Relaxed structures from a DFT study of the aqueous equilibrium [In(H2O)6]³⁺ + C2H4N4 ⇌ [In(C2H4N4)(H2O)5]³⁺ + H2O; ligand, in any protonation state: 3-amino-1,2,4-triazole

They can include metastable forms and fragments. Learned potentials proposed many of the starting structures.

A dissolved species (2 C, 14 H, 1 In, 4 N and 5 O atoms, charge +3, singlet), relaxed in B3LYP-D4 in a continuum of water:
26
pbc="F F F"
In -0.423 0.756 0.567
C 2.634 -1.014 -1.694
N 1.734 -2.012 -1.962
C 0.579 -1.686 -1.323
N -0.55 -2.396 -1.344
N 0.793 -0.524 -0.692
N 2.093 -0.11 -0.933
H 3.652 -1.004 -2.076
H -1.348 -2.083 -0.796
H -0.583 -3.296 -1.812
O 1.383 2.05 0.578
O -1.217 1.894 -1.166
O 0.098 -0.325 2.437
O -1.454 2.273 1.784
O -2.243 -0.507 0.514
H 1.895 -2.843 -2.532
H 2.054 1.52 0.077
H 1.764 2.232 1.455
H -2.043 2.384 -1.007
H -1.364 1.367 -1.972
H 0.982 -0.733 2.438
H 0.047 0.21 3.249
H -0.869 2.897 2.25
H -2.066 1.92 2.454
H -3.037 -0.087 0.137
H -2.512 -0.886 1.37

A dissolved species (2 C, 16 H, 1 In, 4 N and 6 O atoms, charge +3, singlet), relaxed in B3LYP-D4 in a continuum of water:
29
pbc="F F F"
In -0.675 -0.178 0.638
C 3.314 0.016 -0.668
N 2.81 0.604 -1.798
C 1.46 0.652 -1.649
N 0.597 1.169 -2.531
N 1.175 0.118 -0.454
N 2.352 -0.286 0.152
H 4.375 -0.165 -0.505
H -0.392 0.954 -2.414
H 0.927 1.413 -3.46
O -0.979 -2.343 -0.166
O -1.909 -0.081 -1.308
O -1.229 2.052 0.329
O -0.242 0.996 2.557
O -2.495 -0.69 1.75
O 0.722 -1.451 1.999
H 3.341 0.927 -2.607
H -0.151 -2.768 -0.447
H -1.371 -2.947 0.487
H -2.733 0.433 -1.267
H -2.156 -0.973 -1.607
H -1.382 2.343 -0.586
H -2.008 2.345 0.832
H 0.115 1.89 2.42
H 0.385 0.537 3.14
H -2.752 -0.039 2.427
H -3.285 -0.841 1.2
H 1.605 -1.278 1.59
H 0.581 -2.41 1.941

A dissolved species (2 C, 14 H, 1 In, 4 N and 5 O atoms, charge +3, singlet), relaxed in B3LYP-D4 in a continuum of water:
26
pbc="F F F"
In -0.614 0.547 1.063
C -0.02 -0.259 -2.19
N 0.868 -1.065 -2.836
C 1.669 -1.647 -1.899
N 2.654 -2.5 -2.119
N 1.243 -1.172 -0.723
N 0.194 -0.314 -0.907
H -0.787 0.335 -2.683
H 2.888 -2.784 -3.067
H 3.193 -2.873 -1.342
O -2.124 1.613 -0.154
O 0.789 -0.71 1.905
O -1.524 1.484 2.866
O 0.636 2.381 0.708
O -2.19 -1.049 1.077
H 0.928 -1.213 -3.846
H 1.544 -1.339 0.255
H -1.921 2.547 -0.337
H -3.032 1.595 0.198
H 1.362 -0.234 2.524
H -0.971 1.421 3.665
H -1.753 2.426 2.773
H 0.456 3.121 1.315
H 1.595 2.222 0.763
H -3.088 -0.749 1.301
H -1.994 -1.781 1.688

A dissolved species (2 C, 14 H, 1 In, 4 N and 5 O atoms, charge +3, singlet), relaxed in B3LYP-D4 in a continuum of water:
26
pbc="F F F"
In -0.595 -0.52 -0.663
C 3.07 0.85 0.843
N 2.328 1.603 1.715
C 1.02 1.343 1.449
N -0.026 1.896 2.065
N 0.992 0.454 0.449
N 2.29 0.152 0.073
H 4.158 0.853 0.821
H 0.114 2.502 2.868
H -0.964 1.576 1.837
O -0.828 1.195 -2.048
O -2.262 0.301 0.551
O -0.663 -2.288 0.677
O 1.077 -1.282 -1.909
O -2.017 -1.552 -1.993
H 2.684 2.242 2.427
H -1.648 1.203 -2.574
H -0.761 2.074 -1.634
H -2.94 0.797 0.059
H -2.738 -0.348 1.1
H 0.197 -2.544 1.058
H -1.032 -3.096 0.278
H 1.885 -0.977 -1.423
H 1.14 -2.25 -1.982
H -2.826 -1.873 -1.555
H -1.656 -2.31 -2.487

A dissolved species with 12 outer waters (2 C, 38 H, 1 In, 4 N and 17 O atoms, charge +3, singlet), relaxed in B3LYP-D4 in a continuum of water:
62
pbc="F F F"
In 0.363 -0.245 0.504
C 3.357 -3.19 -0.27
N 2.578 -3.524 -1.34
C 1.516 -2.679 -1.313
N 0.492 -2.696 -2.189
N 1.651 -1.874 -0.254
N 2.828 -2.203 0.394
H 4.291 -3.692 -0.023
H -0.052 -1.836 -2.262
H 0.621 -3.225 -3.047
O 2.072 1.101 0.292
O -0.422 0.044 -1.543
O 0.779 -0.81 2.588
O -0.833 1.462 1.255
O -1.399 -1.591 0.775
H 2.762 -4.266 -2.052
H 1.968 1.912 -0.279
H 2.542 1.384 1.119
H -1.413 -0.094 -1.552
H -0.251 0.898 -2.031
H 1.754 -0.843 2.83
H 0.305 -0.242 3.246
H -0.56 2.381 0.973
H -1.813 1.389 1.083
H -2.054 -1.449 0.047
H -1.901 -1.385 1.609
O 1.758 3.273 -1.218
H 1.164 3.02 -1.969
H 2.525 3.729 -1.597
O -0.251 3.928 0.471
H -0.126 4.626 1.132
H 0.573 3.893 -0.073
O -2.965 -0.558 -1.196
H -3.375 0.083 -0.575
H -3.65 -0.835 -1.851
O -2.245 3.424 -1.406
H -1.652 3.704 -0.672
H -2.748 2.678 -1.043
O 3.471 1.795 2.486
H 2.984 2.236 3.201
H 4.242 2.359 2.316
O 3.112 -5.506 -3.212
H 2.396 -6.151 -3.329
H 3.287 -5.17 -4.105
O 3.391 -0.999 2.853
H 3.356 -1.404 1.948
H 3.621 -0.057 2.716
O -3.474 1.059 0.963
H -4.104 1.763 1.179
H -3.503 0.42 1.712
O -0.875 0.811 3.96
H -0.881 1.378 3.159
H -0.753 1.397 4.722
O -0.195 2.37 -2.822
H -0.296 2.378 -3.785
H -1.009 2.796 -2.439
O -2.849 -0.788 2.907
H -3.352 -1.392 3.473
H -2.246 -0.281 3.497
O -4.859 -1.313 -3.019
H -5.055 -2.264 -3.005
H -4.6 -1.131 -3.936

A dissolved species with 12 outer waters (2 C, 40 H, 1 In, 4 N and 18 O atoms, charge +3, singlet), relaxed in B3LYP-D4 in a continuum of water:
65
pbc="F F F"
In 0.631 -0.261 1.017
C 4.332 -0.621 -1.003
N 3.749 0.125 -1.988
C 2.468 0.343 -1.594
N 1.566 1.072 -2.271
N 2.295 -0.257 -0.411
N 3.484 -0.863 -0.046
H 5.366 -0.959 -1.035
H 0.588 0.969 -2.002
H 1.766 1.308 -3.238
O -0.216 -2.417 0.764
O -0.678 -0.165 -0.836
O 0.232 2.007 0.619
O 1.789 1.001 2.585
O -0.927 -0.153 2.55
O 2.148 -1.617 2.182
H 4.188 0.459 -2.874
H 0.161 -3.098 1.378
H -1.187 -2.382 0.949
H -1.652 -0.034 -0.663
H -0.598 -0.989 -1.378
H -0.3 2.262 -0.179
H -0.284 2.353 1.384
H 2.356 1.675 2.129
H 2.394 0.399 3.048
H -1.258 0.779 2.672
H -1.711 -0.712 2.299
H 2.917 -1.621 1.562
H 1.883 -2.558 2.328
O 1.038 -4.067 2.48
H 0.625 -4.25 3.363
H 1.44 -4.896 2.181
O 2.883 2.808 0.889
H 1.949 2.761 0.59
H 3.012 3.722 1.184
O -1.856 1.447 -3.552
H -2.688 0.945 -3.393
H -1.173 0.767 -3.66
O -3.303 0.12 -0.378
H -3.732 0.081 -1.262
H -3.44 1.038 -0.044
O -2.774 -1.762 1.453
H -3.148 -1.146 0.771
H -3.518 -2.234 1.855
O -1.623 2.429 2.588
H -1.74 3.013 3.352
H -2.349 2.634 1.947
O -0.13 -2.548 -2.011
H -0.839 -3.074 -2.412
H -0.106 -2.824 -1.07
O -0.11 -4.51 4.896
H -1.065 -4.331 4.886
H 0.24 -3.918 5.581
O -3.293 2.727 0.473
H -2.644 2.965 -0.237
H -4.04 3.336 0.378
O -1.316 2.964 -1.381
H -1.503 2.411 -2.187
H -1.02 3.826 -1.71
O 4.938 1.008 -4.339
H 4.549 0.63 -5.144
H 4.884 1.969 -4.469
O -4.24 0.095 -2.98
H -5.047 0.594 -3.185
H -4.365 -0.771 -3.4
